Relaxed structures from a DFT study of Ti on Zr's site in free-standing monolayer 1T-ZrSe2

They can include metastable forms and reference structures, such as a clean host or a free molecule. Learned potentials proposed many of the starting structures, and made any amorphous part.

A slab (Se72TiZr35, charge +2), relaxed in rev-vdW-DF2:
108
Lattice="22.6628 0 0 -11.3314 19.6266 0 0 0 19" pbc="T T F"
Se 5.649 1.093 7.908
Se 9.443 1.096 7.912
Se 13.233 1.096 7.915
Se 17.024 1.093 7.913
Se 0.006 4.362 7.914
Se 3.764 4.356 7.911
Se 7.555 4.368 7.909
Se 11.339 4.369 7.912
Se 15.121 4.369 7.914
Se 18.908 4.357 7.914
Se -1.88 7.636 7.923
Se 1.889 7.637 7.921
Se 5.664 7.639 7.915
Se 9.448 7.644 7.912
Se 13.229 7.643 7.914
Se 17.01 7.638 7.919
Se -3.77 10.913 7.92
Se 0.005 10.911 7.923
Se 3.781 10.915 7.921
Se 7.558 10.92 7.916
Se 11.338 10.919 7.911
Se 15.116 10.92 7.916
Se -5.664 14.19 7.918
Se -1.884 14.184 7.92
Se 1.895 14.185 7.922
Se 5.673 14.191 7.922
Se 9.452 14.206 7.913
Se 13.222 14.206 7.911
Se -7.558 17.461 7.91
Se -3.779 17.453 7.915
Se 0.007 17.453 7.918
Se 3.791 17.454 7.921
Se 7.568 17.461 7.914
Se 1.807 1.051 7.952
Se 20.866 1.053 7.953
Se 11.338 17.554 7.951
Ti 0.012 0.018 9.499
Zr 3.754 0.007 9.497
Zr 7.551 0.01 9.494
Zr 11.338 0.009 9.498
Zr 15.128 0.01 9.5
Zr 18.926 0.007 9.499
Zr -1.87 3.253 9.498
Zr 1.881 3.258 9.499
Zr 5.66 3.273 9.489
Zr 9.446 3.279 9.493
Zr 13.229 3.278 9.497
Zr 17.014 3.273 9.493
Zr -3.766 6.543 9.506
Zr 0.004 6.538 9.511
Zr 3.779 6.545 9.5
Zr 7.557 6.548 9.494
Zr 15.118 6.548 9.5
Zr 11.338 6.553 9.496
Zr -5.661 9.823 9.503
Zr -1.883 9.819 9.508
Zr 1.893 9.818 9.508
Zr 5.672 9.824 9.502
Zr 9.448 9.826 9.496
Zr 13.226 9.827 9.497
Zr -7.555 13.105 9.5
Zr -3.775 13.095 9.505
Zr 0.006 13.095 9.507
Zr 3.785 13.095 9.508
Zr 7.566 13.105 9.502
Zr 11.336 13.105 9.49
Zr -9.457 16.392 9.496
Zr -5.673 16.371 9.505
Zr -1.888 16.367 9.502
Zr 1.898 16.368 9.506
Zr 5.681 16.37 9.511
Zr 9.465 16.394 9.499
Se 0.006 2.09 11.045
Se -9.521 18.597 11.043
Se 9.534 18.596 11.046
Se 3.775 2.185 11.084
Se 7.552 2.189 11.077
Se 11.336 2.192 11.081
Se 15.122 2.19 11.082
Se 18.902 2.185 11.088
Se -1.878 5.438 11.09
Se 1.89 5.437 11.088
Se 5.669 5.453 11.079
Se 9.446 5.459 11.079
Se 13.226 5.46 11.083
Se 17.006 5.453 11.084
Se -3.773 8.725 11.089
Se 0.006 8.725 11.092
Se 3.784 8.723 11.087
Se 7.562 8.731 11.082
Se 11.337 8.734 11.081
Se 15.112 8.733 11.084
Se -5.667 12.008 11.086
Se -1.886 12.004 11.09
Se 1.896 12.003 11.091
Se 5.679 12.006 11.087
Se 9.455 12.01 11.081
Se 13.221 12.011 11.081
Se -7.566 15.291 11.085
Se -3.778 15.28 11.086
Se 0.004 15.278 11.089
Se 3.789 15.279 11.092
Se 7.579 15.29 11.088
Se 11.339 15.286 11.084
Se -5.682 18.554 11.084
Se -1.891 18.551 11.082
Se 1.899 18.552 11.085
Se 5.694 18.555 11.088

A slab (Se72TiZr35), relaxed in rev-vdW-DF2:
108
Lattice="22.6628 0 0 -11.3314 19.6266 0 0 0 19" pbc="T T F"
Se 5.644 1.082 7.916
Se 9.436 1.085 7.921
Se 13.225 1.085 7.919
Se 17.017 1.081 7.911
Se 3.76 4.347 7.914
Se 18.904 4.347 7.91
Se 0.002 4.351 7.914
Se 7.55 4.359 7.915
Se 11.331 4.359 7.915
Se 15.113 4.359 7.91
Se -1.883 7.628 7.92
Se 1.885 7.628 7.922
Se 5.66 7.631 7.919
Se 9.441 7.634 7.916
Se 13.221 7.634 7.915
Se 17.003 7.632 7.915
Se -3.776 10.906 7.922
Se 0 10.903 7.925
Se 3.776 10.905 7.924
Se 7.554 10.911 7.92
Se 11.331 10.91 7.916
Se 15.108 10.913 7.919
Se -5.669 14.181 7.925
Se -1.89 14.177 7.927
Se 1.889 14.176 7.926
Se 5.668 14.181 7.924
Se 9.448 14.198 7.917
Se 13.215 14.199 7.917
Se -7.562 17.449 7.919
Se -3.784 17.445 7.926
Se -0.001 17.444 7.926
Se 3.783 17.445 7.923
Se 7.564 17.447 7.916
Se 1.805 1.04 7.953
Se 20.859 1.041 7.952
Se 11.332 17.543 7.956
Zr 3.744 0 9.501
Zr 7.543 0.002 9.504
Zr 11.331 0.001 9.504
Zr 15.121 0.001 9.5
Zr 18.918 0.001 9.495
Zr -1.87 3.239 9.499
Zr 1.867 3.241 9.5
Zr 5.652 3.265 9.49
Zr 9.438 3.27 9.497
Zr 13.223 3.269 9.495
Zr 17.008 3.267 9.483
Zr -3.77 6.53 9.494
Zr 0 6.529 9.506
Zr 3.77 6.53 9.499
Zr 7.55 6.54 9.497
Zr 11.331 6.542 9.496
Zr 15.112 6.541 9.493
Zr -5.665 9.812 9.499
Zr -1.889 9.809 9.505
Zr 1.888 9.808 9.506
Zr 5.665 9.812 9.503
Zr 9.443 9.817 9.498
Zr 13.219 9.818 9.497
Zr -7.559 13.093 9.503
Zr -3.78 13.087 9.508
Zr 0.001 13.084 9.509
Zr 3.781 13.086 9.507
Zr 7.561 13.094 9.5
Zr 11.33 13.098 9.493
Zr -9.457 16.379 9.503
Zr -5.676 16.363 9.51
Zr -1.893 16.357 9.511
Zr 1.891 16.358 9.508
Zr 5.674 16.362 9.508
Zr 9.453 16.385 9.506
Ti 11.335 19.616 9.486
Se -0.001 2.081 11.039
Se -9.533 18.588 11.041
Se 9.53 18.589 11.04
Se 3.769 2.176 11.082
Se 7.546 2.183 11.079
Se 11.333 2.184 11.08
Se 15.119 2.183 11.075
Se 18.893 2.176 11.077
Se -1.886 5.43 11.081
Se 1.883 5.429 11.084
Se 5.661 5.445 11.078
Se 17.001 5.444 11.073
Se 9.442 5.452 11.079
Se 13.223 5.451 11.077
Se -3.779 8.713 11.08
Se 0 8.715 11.086
Se 3.778 8.714 11.083
Se 7.556 8.722 11.081
Se 11.332 8.724 11.079
Se 15.108 8.721 11.078
Se -5.674 11.996 11.084
Se -1.891 11.991 11.088
Se 1.891 11.992 11.088
Se 5.674 11.998 11.084
Se 9.446 12.001 11.08
Se 13.215 11.999 11.079
Se -7.572 15.281 11.088
Se -3.784 15.268 11.09
Se 0.001 15.267 11.09
Se 3.784 15.269 11.089
Se 7.571 15.281 11.087
Se 11.332 15.275 11.085
Se -5.689 18.544 11.087
Se -1.895 18.542 11.086
Se 1.896 18.542 11.084
Se 5.689 18.545 11.083

A slab (Se72TiZr35, charge -1, net moment 1 μB), relaxed in rev-vdW-DF2:
108
Lattice="22.6628 0 0 -11.3314 19.6266 0 0 0 19" pbc="T T F"
Se 1.806 1.043 7.95
Se 5.646 1.077 7.91
Se 9.437 1.081 7.913
Se 13.226 1.081 7.914
Se 17.016 1.078 7.912
Se 0 4.357 7.909
Se 3.757 4.352 7.91
Se 7.548 4.357 7.898
Se 11.332 4.358 7.904
Se 15.116 4.357 7.9
Se 18.906 4.352 7.912
Se -1.881 7.629 7.931
Se 1.88 7.629 7.93
Se 5.655 7.632 7.913
Se 9.44 7.634 7.903
Se 13.224 7.634 7.904
Se 17.008 7.632 7.915
Se -3.772 10.906 7.926
Se 0 10.904 7.936
Se 3.772 10.907 7.926
Se 7.55 10.914 7.914
Se 11.332 10.911 7.899
Se 15.114 10.913 7.915
Se -5.665 14.183 7.93
Se -1.888 14.174 7.936
Se 1.888 14.174 7.936
Se 5.665 14.184 7.931
Se 9.442 14.197 7.911
Se 13.222 14.198 7.912
Se -7.559 17.448 7.909
Se -3.784 17.441 7.93
Se 0.001 17.439 7.925
Se 3.785 17.44 7.931
Se 7.559 17.448 7.91
Se 20.857 1.043 7.951
Se 11.332 17.54 7.951
Ti 0 0 9.5
Zr 3.732 0 9.499
Zr 7.538 0 9.499
Zr 11.332 0 9.5
Zr 15.125 0 9.501
Zr 18.929 0 9.499
Zr -1.867 3.233 9.498
Zr 1.866 3.232 9.498
Zr 5.645 3.26 9.477
Zr 9.436 3.268 9.484
Zr 13.225 3.268 9.485
Zr 17.016 3.261 9.48
Zr -3.768 6.528 9.501
Zr 0 6.519 9.521
Zr 3.769 6.527 9.499
Zr 7.548 6.539 9.483
Zr 11.331 6.542 9.479
Zr 15.114 6.539 9.486
Zr -5.665 9.813 9.501
Zr -1.888 9.807 9.516
Zr 1.889 9.806 9.517
Zr 5.666 9.813 9.5
Zr 9.442 9.82 9.484
Zr 13.219 9.821 9.486
Zr -7.562 13.097 9.501
Zr -3.783 13.088 9.516
Zr 0.001 13.084 9.522
Zr 3.784 13.087 9.517
Zr 7.563 13.099 9.501
Zr 11.331 13.107 9.479
Zr -9.465 16.392 9.5
Zr -5.686 16.367 9.52
Zr -1.895 16.359 9.516
Zr 1.894 16.359 9.516
Zr 5.684 16.366 9.522
Zr 9.464 16.395 9.499
Se 0 2.086 11.047
Se -9.525 18.584 11.048
Se 9.525 18.584 11.049
Se 3.773 2.178 11.088
Se 7.547 2.186 11.069
Se 11.331 2.187 11.075
Se 15.116 2.185 11.071
Se 18.892 2.178 11.09
Se -1.89 5.428 11.089
Se 1.89 5.428 11.088
Se 5.666 5.442 11.069
Se 16.997 5.443 11.071
Se 9.443 5.452 11.064
Se 13.219 5.452 11.066
Se -3.782 8.713 11.087
Se 0 8.715 11.102
Se 3.782 8.713 11.086
Se 7.56 8.719 11.075
Se 11.331 8.723 11.065
Se 15.103 8.72 11.076
Se -5.677 11.995 11.087
Se -1.892 11.992 11.097
Se 1.892 11.992 11.098
Se 5.677 11.994 11.087
Se 9.451 11.998 11.07
Se 13.212 11.998 11.071
Se -7.575 15.276 11.089
Se -3.784 15.269 11.101
Se 0 15.269 11.097
Se 3.784 15.27 11.102
Se 7.576 15.276 11.089
Se 11.332 15.27 11.09
Se -5.685 18.549 11.088
Se -1.895 18.546 11.086
Se 1.894 18.545 11.086
Se 5.685 18.549 11.089
